Relaxed structures from a DFT study of these cases:
- an O vacancy with added 2 H near the interface of amorphous SiO2 on amorphous InGaZnO4 (model 2)
- an O vacancy near the interface of amorphous SiO2 on amorphous InGaZnO4 (model 2)

They can include metastable forms and reference structures, such as a clean host or a free molecule. Learned potentials proposed many of the starting structures, and made any amorphous part.

A periodic cell (Ga20H2In20O149Si35Zn20), relaxed in HSE06:
246
Lattice="11 0 0 0 11 0 0 0 26.7144" pbc="T T T"
In 10.94 9.041 0.045
O 3.45 9.086 0.096
Zn 8.989 1.176 0.23
O 6.922 1.513 0.165
In 8.58 5.948 0.32
Zn 10.758 3.47 0.686
O 7.155 4.019 0.676
O 6.703 6.991 0.814
Zn 5.816 0.217 0.924
O 6.714 9.535 0.895
O 9.693 10.533 0.979
Ga 2.49 10.537 1.085
Zn 2.633 7.571 1.202
O 9.668 7.793 1.288
O 3.922 6.266 1.713
O 4.178 0.048 1.787
O 9.491 2.397 1.794
Zn 2.376 2.55 1.768
O 1.402 9.185 1.8
O 1.028 4.046 2.108
O 1.597 0.862 2.152
O 9.117 5.337 2.228
In 8.401 9.254 2.248
Zn 10.527 0.731 2.45
Zn 10.669 6.65 2.49
In 7.881 3.448 2.627
In 5.699 6.638 2.603
O 3.554 3.358 2.984
O 1.478 6.864 2.962
In 2.81 5.254 3.188
O 6.599 2.026 3.416
O 7.451 7.653 3.474
Ga 4.543 10.289 3.456
O 8.913 10.802 3.537
Ga 1.643 8.621 3.635
O 6.744 5.087 3.687
O 3.529 8.778 3.716
O 6.338 10.207 3.769
In 0.05 3.614 3.867
Ga 8.456 5.997 3.922
Zn 4.807 2.412 4.062
O 0.132 1.636 4.245
Zn 1.893 0.836 4.285
Ga 7.351 0.669 4.436
O 4.419 6.264 4.422
O 3.843 0.632 4.511
O 9.136 4.062 4.452
O 10.029 6.765 4.499
O 0.914 10.018 4.624
O 1.521 4.665 5.106
Zn 6.865 8.695 5.12
Zn 10.068 0.093 5.156
Ga 5.706 5.155 5.358
Ga 3.703 7.717 5.46
O 4.546 3.668 5.626
O 1.785 7.796 5.558
O 8.609 1.334 5.662
O 5.014 9.007 5.977
In 0.244 6.36 6.149
O 6.638 6.721 6.144
O 8.291 9.568 6.114
Ga 2.747 3.641 6.153
O 6.152 0.965 6.259
O 2.321 1.834 6.272
In 8.996 3.234 6.432
O 7.024 4.224 6.432
In 4.302 0.06 6.521
Ga 1.088 9.49 6.47
O 10.987 10.976 6.927
O 3.953 6.674 7.037
O 9.537 5.31 7.131
Zn 7.838 0.379 7.295
Zn 6.132 2.689 7.288
Ga 7.722 5.786 7.342
O 2.687 9.897 7.274
Ga 0.87 1.498 7.415
O 10.845 3.015 7.416
Zn 5.544 7.741 7.497
O 10.86 8.332 7.451
Ga 9.036 8.83 7.581
O 2.787 4.126 7.912
O 8.025 2.268 8.149
O 1.045 6.104 8.187
Ga 2.95 5.961 8.375
O 8.194 7.397 8.359
O 4.399 0.625 8.592
Zn 10.934 4.528 8.635
O 8.36 10.114 8.787
Zn 3.31 2.516 8.888
O 5.387 3.073 9.025
O 1.632 1.462 9.091
O 7.165 5.26 9.084
O 5.408 8.742 9.058
Ga 0.638 7.823 9.237
In 3.538 9.71 9.174
O 2.55 7.747 9.549
Ga 8.591 2.7 9.821
O 4.145 5.76 9.822
Ga 8.685 6.186 9.83
Ga 5.632 4.657 9.933
O 0.479 9.575 10.041
Zn 9.813 10.574 10.023
O 9.472 4.391 10.149
O 9.942 1.508 10.192
O 10.297 7.082 10.241
In 7.024 8.964 10.284
In 5.265 1.354 10.413
Ga 0.672 1.996 10.536
O 3.684 2.638 10.868
O 1.031 3.796 10.888
O 7.346 2.16 11.105
Ga 3.661 7.076 11.139
O 3.46 10.566 11.052
O 7.845 7.139 11.186
O 6.08 10.637 11.275
O 8.701 9.734 11.517
Ga 2.728 3.899 11.692
In 1.543 10.114 11.733
O 5.912 4.751 11.76
Zn 10.568 4.673 11.926
O 5.257 7.859 11.877
O 0.902 1.098 12.11
O 2.968 5.676 12.248
In 9.62 7.95 12.252
O 2.667 8.261 12.274
In 7.608 0.4 12.412
Zn 6.916 3.393 12.684
In 4.355 9.632 12.738
O 10.741 6.314 12.844
In 6.651 6.427 12.774
Zn 1.421 7.065 13.187
O 0.282 9.062 13.287
O 6.189 1.814 13.463
O 2.59 3.432 13.467
O 10.336 3.438 13.607
O 8.065 4.703 13.591
O 8.129 7.56 13.837
O 2.414 10.491 13.783
O 8.89 0.577 13.897
In 0.957 2.101 13.895
O 5.533 10.471 14.159
In 3.435 5.116 14.272
O 5.256 6.24 14.422
Si 1.113 9.86 14.465
Si 9.18 4.052 14.596
Si 5.595 0.978 14.723
O 0.138 0.064 14.979
O 2.15 6.534 15.088
O 4.171 1.595 15.199
Si 9.511 10.877 15.168
O 8.364 2.936 15.441
Si 8.145 8.041 15.379
O 9.066 9.354 15.402
O 4 8.277 15.586
O 1.639 2.438 15.742
Si 5.269 7.279 15.701
O 1.409 8.934 15.744
O 9.879 4.958 15.771
O 6.576 8.184 15.792
O 6.588 1.084 16.007
Si 2.505 7.805 16.047
Si 3.17 2.439 16.117
O 3.815 4.039 16.158
O 9.157 0.662 16.521
Si 7.981 1.757 16.467
O 8.717 7.082 16.525
O 5.014 6.289 16.958
Si 9.43 5.768 17.104
Si 4.715 4.759 17.365
O 6.076 3.951 17.464
O 3.233 1.972 17.647
O 2.541 7.585 17.628
O 7.934 2.303 17.979
O 8.415 4.923 18.035
O 10.605 6.24 18.116
O 0.83 0.806 18.379
Si 7.388 3.744 18.398
O 3.925 4.714 18.745
Si 2.09 1.798 18.765
O 1.469 3.216 19.23
Si 2.615 7.945 19.2
O 9.95 9.805 19.199
Si 10.925 0.084 19.524
O 3.047 9.464 19.526
Si 10.892 6.58 19.684
O 1.184 7.534 19.798
O 2.963 1.109 19.942
O 7.019 3.704 19.948
O 3.716 7.037 19.922
Si 3.884 5.469 20.184
O 9.976 1.175 20.273
O 9.73 7.473 20.394
O 0.141 5.165 20.456
Si 9.33 9.036 20.53
Si 2.614 10.656 20.545
Si 1.291 4.026 20.622
O 1.015 10.568 20.62
O 7.731 9.107 20.863
O 2.669 4.796 20.993
O 5.26 5.362 20.969
Si 6.533 4.442 21.288
Si 9.421 0.637 21.704
O 7.801 0.598 21.771
O 1.016 2.909 21.755
O 7.74 5.38 21.779
O 9.845 10.029 21.758
O 3.234 10.618 22.011
Si 7.272 10.08 22.111
O 5.679 9.969 22.223
O 6.011 3.341 22.343
O 10.041 1.558 22.863
Si 4.48 10.699 23.014
Si 0.444 2.323 23.14
Si 8.128 5.932 23.261
O 8.714 7.437 23.312
O 5.01 1.169 23.436
O 7.87 9.805 23.597
Si 5.378 2.72 23.671
O 9.358 4.986 23.71
O 1.358 1.294 24.012
H 6.849 5.828 23.974
O 3.973 3.4 24.176
O 0.369 3.545 24.158
O 0.801 6.058 24.264
Si 8.801 8.7 24.34
O 4.001 9.963 24.358
Si 10.685 4.918 24.603
O 3.083 7.449 24.703
O 6.475 3.009 24.843
O 10.259 9.11 24.821
Si 1.963 6.441 25.324
Si 3.939 8.683 25.333
H 8.042 5.88 25.452
O 5.473 8.201 25.494
Si 1.179 1.327 25.637
Si 3.428 3.595 25.687
O 8.022 8.35 25.728
O 2.728 5.045 25.815
O 10.753 1.849 26.182
O 2.334 2.446 26.224
O 10.399 4.896 26.193
O 1.515 10.869 26.236
Si 6.324 3.004 26.467
O 1.264 7.21 26.562
Si 6.657 8.282 26.561
O 4.697 3.255 26.681
